Relaxed structures: Cs2PoCl2Br4

In Cs2PoCl2Br4, one Br atom in 16 was replaced by S or I. All runs used one cell of 36 atoms, in which the atoms and the lattice relaxed.

Cs2PoCl2Br4 (I4/mmm), relaxed in r2SCAN+rVV10:
{"group": "I4/mmm", "cell": {"a": 7.651, "c": 10.76}, "sites": [["Br", "8h", 0.2445, 0.2445, 0.5], ["Cl", "4e", 0, 0, 0.2429], ["Cs", "4d", 0, 0.5, 0.25], ["Po", "2a", 0, 0, 0]]}

S substituting for Br in Cs2PoCl2Br4 (I4/mmm), 1 in 16, spin-polarized, relaxed in HSE06:
{"group": "Imm2", "cell": {"a": 11.077, "b": 22.605, "c": 11.159}, "sites": [["Br", "2a", 0, 0, 0.7469], ["Br", "2b", 0, 0.5, 0.2446], ["Br", "2b", 0, 0.5, 0.7501], ["Br", "4c", 0.2478, 0, 0.0259], ["Br", "4c", 0.2497, 0.5, 0.9911], ["Br", "4d", 0, 0.2479, 0.7465], ["Br", "4d", 0, 0.2545, 0.2517], ["Br", "8e", 0.249, 0.2509, 0.4995], ["Cl", "4d", 0, 0.1158, 0], ["Cl", "4d", 0, 0.1359, 0.4923], ["Cl", "4d", 0, 0.3664, 0.5049], ["Cl", "4d", 0, 0.3847, 0.9955], ["Cs", "8e", 0.2439, 0.1219, 0.7498], ["Cs", "8e", 0.2497, 0.1298, 0.2522], ["Po", "2a", 0, 0, 0.0071], ["Po", "2b", 0, 0.5, 0.9946], ["Po", "4d", 0, 0.2513, 0.4986], ["S", "2a", 0, 0, 0.2375]]}

S substituting for Br in Cs2PoCl2Br4 (I4/mmm), 1 in 16, spin-polarized, relaxed in PBEsol:
{"group": "Imm2", "cell": {"a": 10.676, "b": 21.984, "c": 10.787}, "sites": [["Br", "2a", 0, 0, 0.2588], ["Br", "2b", 0, 0.5, 0.2578], ["Br", "2b", 0, 0.5, 0.7472], ["Br", "4c", 0.2402, 0, 0.5141], ["Br", "4c", 0.2427, 0.5, 0.4776], ["Br", "4d", 0, 0.2494, 0.2449], ["Br", "4d", 0, 0.2533, 0.756], ["Br", "8e", 0.2419, 0.2495, 0.0001], ["Cl", "4d", 0, 0.1195, 0], ["Cl", "4d", 0, 0.1324, 0.5037], ["Cl", "4d", 0, 0.37, 0.4977], ["Cl", "4d", 0, 0.3814, 0.0027], ["Cs", "8e", 0.2446, 0.1231, 0.2492], ["Cs", "8e", 0.2471, 0.1287, 0.7495], ["Po", "2a", 0, 0, 0.9898], ["Po", "2b", 0, 0.5, 0.0054], ["Po", "4d", 0, 0.2512, 0.5006], ["S", "2a", 0, 0, 0.7512]]}

S substituting for Br in Cs2PoCl2Br4 (I4/mmm), 1 in 16, spin-polarized, relaxed in r2SCAN:
{"group": "Imm2", "cell": {"a": 10.908, "b": 22.218, "c": 10.979}, "sites": [["Br", "2a", 0, 0, 0.2567], ["Br", "2b", 0, 0.5, 0.2537], ["Br", "2b", 0, 0.5, 0.7491], ["Br", "4c", 0.2453, 0, 0.5098], ["Br", "4c", 0.247, 0.5, 0.4798], ["Br", "4d", 0, 0.2488, 0.2481], ["Br", "4d", 0, 0.2534, 0.753], ["Br", "8e", 0.2461, 0.2494, 0.0001], ["Cl", "4d", 0, 0.1186, 0.0003], ["Cl", "4d", 0, 0.1331, 0.5048], ["Cl", "4d", 0, 0.3689, 0.4969], ["Cl", "4d", 0, 0.3821, 0.0029], ["Cs", "8e", 0.2453, 0.1228, 0.2497], ["Cs", "8e", 0.2488, 0.1288, 0.7488], ["Po", "2a", 0, 0, 0.9928], ["Po", "2b", 0, 0.5, 0.0041], ["Po", "4d", 0, 0.2511, 0.5008], ["S", "2a", 0, 0, 0.7564]]}

S substituting for Br in Cs2PoCl2Br4 (I4/mmm), 1 in 16, spin-polarized, relaxed in r2SCAN+rVV10:
{"group": "Imm2", "cell": {"a": 10.721, "b": 21.751, "c": 10.776}, "sites": [["Br", "2a", 0, 0, 0.2594], ["Br", "2b", 0, 0.5, 0.2569], ["Br", "2b", 0, 0.5, 0.7447], ["Br", "4c", 0.241, 0, 0.5105], ["Br", "4c", 0.243, 0.5, 0.4835], ["Br", "4d", 0, 0.2491, 0.2441], ["Br", "4d", 0, 0.2529, 0.7566], ["Br", "8e", 0.2425, 0.2497, 0], ["Cl", "4d", 0, 0.1209, 0.9995], ["Cl", "4d", 0, 0.1306, 0.5038], ["Cl", "4d", 0, 0.3711, 0.4977], ["Cl", "4d", 0, 0.3799, 0.0019], ["Cs", "8e", 0.2461, 0.123, 0.2495], ["Cs", "8e", 0.2488, 0.1283, 0.7495], ["Po", "2a", 0, 0, 0.9919], ["Po", "2b", 0, 0.5, 0.0037], ["Po", "4d", 0, 0.2508, 0.5007], ["S", "2a", 0, 0, 0.7506]]}

I substituting for Br in Cs2PoCl2Br4 (I4/mmm), 1 in 16, relaxed in HSE06:
{"group": "Imm2", "cell": {"a": 11.25, "b": 22.415, "c": 11.207}, "sites": [["Br", "2a", 0, 0, 0.7485], ["Br", "2b", 0, 0.5, 0.2487], ["Br", "2b", 0, 0.5, 0.7543], ["Br", "4c", 0.2452, 0.5, 0.0031], ["Br", "4c", 0.2456, 0, 0.9957], ["Br", "4d", 0, 0.2488, 0.254], ["Br", "4d", 0, 0.2505, 0.7468], ["Br", "8e", 0.2457, 0.2499, 0.5001], ["Cl", "4d", 0, 0.1163, 0.9934], ["Cl", "4d", 0, 0.1338, 0.5035], ["Cl", "4d", 0, 0.3663, 0.4996], ["Cl", "4d", 0, 0.384, 0.0013], ["Cs", "8e", 0.2433, 0.3734, 0.7485], ["Cs", "8e", 0.2492, 0.1249, 0.7502], ["I", "2a", 0, 0, 0.2605], ["Po", "2a", 0, 0, 0.9962], ["Po", "2b", 0, 0.5, 0.002], ["Po", "4d", 0, 0.2495, 0.5]]}

I substituting for Br in Cs2PoCl2Br4 (I4/mmm), 1 in 16, relaxed in PBEsol:
{"group": "Imm2", "cell": {"a": 10.91, "b": 21.732, "c": 10.865}, "sites": [["Br", "2a", 0, 0, 0.2597], ["Br", "2b", 0, 0.5, 0.2528], ["Br", "2b", 0, 0.5, 0.7444], ["Br", "4c", 0.2466, 0.5, 0.5031], ["Br", "4c", 0.2473, 0, 0.4967], ["Br", "4d", 0, 0.2495, 0.7541], ["Br", "4d", 0, 0.2501, 0.2457], ["Br", "8e", 0.2468, 0.25, 0.0001], ["Cl", "4d", 0, 0.1201, 0.0053], ["Cl", "4d", 0, 0.1301, 0.498], ["Cl", "4d", 0, 0.3701, 0.4998], ["Cl", "4d", 0, 0.3799, 0.9987], ["Cs", "8e", 0.2447, 0.3734, 0.251], ["Cs", "8e", 0.2497, 0.1249, 0.2499], ["I", "2a", 0, 0, 0.733], ["Po", "2a", 0, 0, 0.0049], ["Po", "2b", 0, 0.5, 0.998], ["Po", "4d", 0, 0.2498, 0.5002]]}

I substituting for Br in Cs2PoCl2Br4 (I4/mmm), 1 in 16, relaxed in r2SCAN:
{"group": "Imm2", "cell": {"a": 11.095, "b": 22.043, "c": 11.052}, "sites": [["Br", "2a", 0, 0, 0.7435], ["Br", "2b", 0, 0.5, 0.2523], ["Br", "2b", 0, 0.5, 0.7506], ["Br", "4c", 0.2492, 0.5, 0.4963], ["Br", "4c", 0.2493, 0.5, 0.0034], ["Br", "4d", 0, 0.249, 0.2491], ["Br", "4d", 0, 0.2502, 0.7515], ["Br", "8e", 0.2499, 0.25, 0], ["Cl", "4d", 0, 0.1188, 0.994], ["Cl", "4d", 0, 0.1313, 0.5031], ["Cl", "4d", 0, 0.3686, 0.4998], ["Cl", "4d", 0, 0.381, 0.0012], ["Cs", "8e", 0.2437, 0.3734, 0.7487], ["Cs", "8e", 0.2495, 0.1249, 0.7502], ["I", "2a", 0, 0, 0.2643], ["Po", "2a", 0, 0, 0.9952], ["Po", "2b", 0, 0.5, 0.0022], ["Po", "4d", 0, 0.2497, 0.4999]]}

I substituting for Br in Cs2PoCl2Br4 (I4/mmm), 1 in 16, relaxed in r2SCAN+rVV10:
{"group": "Imm2", "cell": {"a": 10.887, "b": 21.568, "c": 10.849}, "sites": [["Br", "2a", 0, 0, 0.7391], ["Br", "2b", 0, 0.5, 0.2564], ["Br", "2b", 0, 0.5, 0.7459], ["Br", "4c", 0.2453, 0.5, 0.4969], ["Br", "4c", 0.2474, 0, 0.5037], ["Br", "4d", 0, 0.2489, 0.2452], ["Br", "4d", 0, 0.25, 0.755], ["Br", "8e", 0.2462, 0.25, 0.9999], ["Cl", "4d", 0, 0.1213, 0.9946], ["Cl", "4d", 0, 0.1289, 0.5033], ["Cl", "4d", 0, 0.3714, 0.4996], ["Cl", "4d", 0, 0.3785, 0.0011], ["Cs", "8e", 0.2441, 0.3734, 0.7488], ["Cs", "8e", 0.2498, 0.125, 0.7503], ["I", "2a", 0, 0, 0.2667], ["Po", "2a", 0, 0, 0.9948], ["Po", "2b", 0, 0.5, 0.0022], ["Po", "4d", 0, 0.25, 0.4998]]}
